Relaxed surfaces of LiHfCrS4 (Imma)

Miller indices refer to the conventional cell with roughly a = 7.3 Å, b = 7.3 Å, c = 10.3 Å. A slab's termination, or an adsorbate's site, needn't be the most stable one. Unless it was free, the lattice is the bulk crystal's, which may come from another functional.

A (110) slab with CO added as an adsorbate (1 C, 8 Cr, 8 Hf, 8 Li, 1 O and 32 S atoms), relaxed in r2SCAN with the first 29 atoms held:
58
Lattice="10.2199 0 0 0 10.3534 0 0 0 25.3518" pbc="T T F"
Li 4.879 2.819 7.331
S 9.976 5.105 7.343
S 4.921 0.085 7.397
S 2.682 8.048 7.392
S 7.626 2.817 7.453
S 0.089 0.141 7.585
S 5.199 5.375 7.571
S 2.42 2.479 7.659
S 7.593 7.647 7.725
Cr 2.563 0.029 7.788
Hf 10.06 2.74 7.84
Cr 7.658 5.215 7.801
Hf 5.084 8.031 7.85
Li 1.272 6.49 8.557
Li 6.516 1.174 8.826
Hf 10.166 10.22 10.018
S 2.483 0.202 10.093
Cr 2.525 2.62 10.119
Hf 4.99 5.127 10.062
S 7.558 5.353 10.103
S 0.077 2.489 10.229
S 4.983 2.633 10.156
S 2.508 5.063 10.238
S 5.205 7.733 10.236
S 10.104 7.738 10.219
Cr 7.646 7.755 10.172
S 7.682 10.182 10.333
Li 8.795 3.851 11.414
Li 3.685 9.048 11.448
S 2.597 2.718 12.526
S 5.19 0.056 12.625
S 0.098 5.163 12.623
S 4.998 5.16 12.644
S 7.618 7.842 12.625
Cr 2.543 5.137 12.686
Cr 7.634 10.289 12.748
S 10.092 10.266 12.71
S 7.609 2.36 12.8
Hf 5.107 2.676 12.839
S 2.448 7.544 12.755
Hf 10.099 7.771 12.791
Li 1.404 1.382 14.018
Li 6.379 6.413 14.299
Hf 10.213 4.878 15.007
Hf 4.933 10.149 15.01
S 2.492 5.248 15.138
Cr 2.545 7.679 15.056
S 7.518 0.043 15.21
Cr 7.64 2.498 15.194
S 5.148 2.39 15.286
S 0.089 7.522 15.287
S 2.502 10.077 15.395
S 10.047 2.472 15.481
S 7.812 4.886 15.494
S 4.86 7.788 15.522
Li 9.998 10.077 15.491
C 7.566 2.557 17.221
O 7.533 2.615 18.348

A (110) slab with CO added as an adsorbate (1 C, 8 Cr, 8 Hf, 8 Li, 1 O and 32 S atoms), relaxed in r2SCAN with the first 29 atoms held:
58
Lattice="10.2199 0 0 0 10.3534 0 0 0 25.3518" pbc="T T F"
Li 4.879 2.819 7.331
S 9.976 5.105 7.343
S 4.921 0.085 7.397
S 2.682 8.048 7.392
S 7.626 2.817 7.453
S 0.089 0.141 7.585
S 5.199 5.375 7.571
S 2.42 2.479 7.659
S 7.593 7.647 7.725
Cr 2.563 0.029 7.788
Hf 10.06 2.74 7.84
Cr 7.658 5.215 7.801
Hf 5.084 8.031 7.85
Li 1.272 6.49 8.557
Li 6.516 1.174 8.826
Hf 10.166 10.22 10.018
S 2.483 0.202 10.093
Cr 2.525 2.62 10.119
Hf 4.99 5.127 10.062
S 7.558 5.353 10.103
S 0.077 2.489 10.229
S 4.983 2.633 10.156
S 2.508 5.063 10.238
S 5.205 7.733 10.236
S 10.104 7.738 10.219
Cr 7.646 7.755 10.172
S 7.682 10.182 10.333
Li 8.795 3.851 11.414
Li 3.685 9.048 11.448
S 2.564 2.716 12.532
S 5.185 0.054 12.625
S 0.09 5.172 12.642
S 4.992 5.157 12.643
S 7.615 7.834 12.624
Cr 2.523 5.147 12.693
S 10.088 10.248 12.705
Cr 7.637 10.272 12.739
S 7.59 2.339 12.776
Hf 5.046 2.677 12.832
S 2.45 7.548 12.761
Hf 10.099 7.724 12.805
Li 1.397 1.35 14.019
Li 6.371 6.42 14.292
Hf 4.942 10.152 15.011
Cr 7.646 2.486 15.08
Hf 10.172 4.818 15.087
S 2.488 5.25 15.13
Cr 2.547 7.683 15.06
S 7.518 0.05 15.206
S 5.189 2.393 15.274
S 0.093 7.548 15.296
S 2.514 10.082 15.408
S 10.013 2.418 15.495
S 7.756 4.824 15.473
S 4.863 7.789 15.529
Li 9.975 10.047 15.484
C 0.09 5.179 17.424
O 0.127 5.358 18.535

A (110) slab with CO added as an adsorbate (1 C, 8 Cr, 8 Hf, 8 Li, 1 O and 32 S atoms), relaxed in r2SCAN with the first 29 atoms held:
58
Lattice="10.2199 0 0 0 10.3534 0 0 0 25.3518" pbc="T T F"
Li 4.879 2.819 7.331
S 9.976 5.105 7.343
S 4.921 0.085 7.397
S 2.682 8.048 7.392
S 7.626 2.817 7.453
S 0.089 0.141 7.585
S 5.199 5.375 7.571
S 2.42 2.479 7.659
S 7.593 7.647 7.725
Cr 2.563 0.029 7.788
Hf 10.06 2.74 7.84
Cr 7.658 5.215 7.801
Hf 5.084 8.031 7.85
Li 1.272 6.49 8.557
Li 6.516 1.174 8.826
Hf 10.166 10.22 10.018
S 2.483 0.202 10.093
Cr 2.525 2.62 10.119
Hf 4.99 5.127 10.062
S 7.558 5.353 10.103
S 0.077 2.489 10.229
S 4.983 2.633 10.156
S 2.508 5.063 10.238
S 5.205 7.733 10.236
S 10.104 7.738 10.219
Cr 7.646 7.755 10.172
S 7.682 10.182 10.333
Li 8.795 3.851 11.414
Li 3.685 9.048 11.448
S 2.568 2.711 12.533
S 5.191 0.055 12.628
S 0.095 5.173 12.621
S 4.993 5.16 12.642
S 7.621 7.838 12.624
Cr 2.535 5.142 12.689
Cr 7.64 10.281 12.74
S 10.095 10.271 12.694
S 7.593 2.346 12.768
Hf 5.052 2.677 12.841
S 2.451 7.545 12.76
Hf 10.102 7.784 12.799
Li 1.387 1.351 14.048
Li 6.383 6.408 14.299
Hf 10.194 4.88 15.006
Hf 4.964 10.156 15.016
Cr 7.675 2.521 15.072
S 2.485 5.25 15.136
Cr 2.556 7.682 15.062
S 7.535 0.069 15.202
S 5.201 2.402 15.275
S 0.095 7.522 15.293
S 2.532 10.08 15.417
S 10.033 2.474 15.472
S 7.791 4.854 15.471
S 4.873 7.79 15.521
Li 9.958 10.047 15.715
C 0.123 0.014 17.873
O 0.416 0.271 18.927

A (110) slab with CO added as an adsorbate (1 C, 8 Cr, 8 Hf, 8 Li, 1 O and 32 S atoms), relaxed in r2SCAN with the first 29 atoms held:
58
Lattice="10.2199 0 0 0 10.3534 0 0 0 25.3518" pbc="T T F"
Li 4.879 2.819 7.331
S 9.976 5.105 7.343
S 4.921 0.085 7.397
S 2.682 8.048 7.392
S 7.626 2.817 7.453
S 0.089 0.141 7.585
S 5.199 5.375 7.571
S 2.42 2.479 7.659
S 7.593 7.647 7.725
Cr 2.563 0.029 7.788
Hf 10.06 2.74 7.84
Cr 7.658 5.215 7.801
Hf 5.084 8.031 7.85
Li 1.272 6.49 8.557
Li 6.516 1.174 8.826
Hf 10.166 10.22 10.018
S 2.483 0.202 10.093
Cr 2.525 2.62 10.119
Hf 4.99 5.127 10.062
S 7.558 5.353 10.103
S 0.077 2.489 10.229
S 4.983 2.633 10.156
S 2.508 5.063 10.238
S 5.205 7.733 10.236
S 10.104 7.738 10.219
Cr 7.646 7.755 10.172
S 7.682 10.182 10.333
Li 8.795 3.851 11.414
Li 3.685 9.048 11.448
S 2.569 2.713 12.532
S 5.19 0.055 12.629
S 0.095 5.172 12.622
S 4.993 5.16 12.643
S 7.621 7.838 12.624
Cr 2.535 5.143 12.689
Cr 7.639 10.281 12.741
S 10.095 10.271 12.695
S 7.592 2.345 12.767
Hf 5.053 2.678 12.841
S 2.45 7.546 12.76
Hf 10.102 7.783 12.8
Li 1.391 1.354 14.042
Li 6.383 6.409 14.301
Hf 10.194 4.877 15.006
Hf 4.959 10.158 15.017
Cr 7.675 2.519 15.071
S 2.484 5.25 15.137
Cr 2.553 7.683 15.061
S 7.536 0.067 15.202
S 5.2 2.403 15.275
S 0.093 7.523 15.292
S 2.526 10.08 15.417
S 10.032 2.469 15.471
S 7.792 4.853 15.472
S 4.872 7.793 15.522
Li 9.988 10.085 15.714
O 10.021 10.066 17.858
C 10.07 10.089 18.985

A (110) slab (8 Cr, 8 Hf, 8 Li and 32 S atoms), relaxed in r2SCAN with the first 29 atoms held:
56
Lattice="10.2199 0 0 0 10.3534 0 0 0 25.3518" pbc="T T F"
Li 4.879 2.819 7.331
S 9.976 5.105 7.343
S 4.921 0.085 7.397
S 2.682 8.048 7.392
S 7.626 2.817 7.453
S 0.089 0.141 7.585
S 5.199 5.375 7.571
S 2.42 2.479 7.659
S 7.593 7.647 7.725
Cr 2.563 0.029 7.788
Hf 10.06 2.74 7.84
Cr 7.658 5.215 7.801
Hf 5.084 8.031 7.85
Li 1.272 6.49 8.557
Li 6.516 1.174 8.826
Hf 10.166 10.22 10.018
S 2.483 0.202 10.093
Cr 2.525 2.62 10.119
Hf 4.99 5.127 10.062
S 7.558 5.353 10.103
S 0.077 2.489 10.229
S 4.983 2.633 10.156
S 2.508 5.063 10.238
S 5.205 7.733 10.236
S 10.104 7.738 10.219
Cr 7.646 7.755 10.172
S 7.682 10.182 10.333
Li 8.795 3.851 11.414
Li 3.685 9.048 11.448
S 2.573 2.717 12.528
S 5.186 0.057 12.632
S 0.096 5.165 12.626
S 4.994 5.162 12.642
S 7.617 7.836 12.623
Cr 2.536 5.144 12.69
Cr 7.635 10.279 12.744
S 10.093 10.264 12.706
S 7.594 2.344 12.769
Hf 5.057 2.679 12.844
S 2.448 7.546 12.759
Hf 10.099 7.769 12.8
Li 1.405 1.371 14.031
Li 6.381 6.412 14.306
Hf 10.195 4.868 15.014
Hf 4.949 10.161 15.021
Cr 7.675 2.517 15.074
S 2.484 5.253 15.136
Cr 2.548 7.685 15.06
S 7.53 0.066 15.203
S 5.2 2.406 15.277
S 0.089 7.523 15.29
S 2.515 10.082 15.405
S 10.034 2.46 15.466
S 7.793 4.852 15.47
S 4.865 7.796 15.52
Li 9.99 10.081 15.525
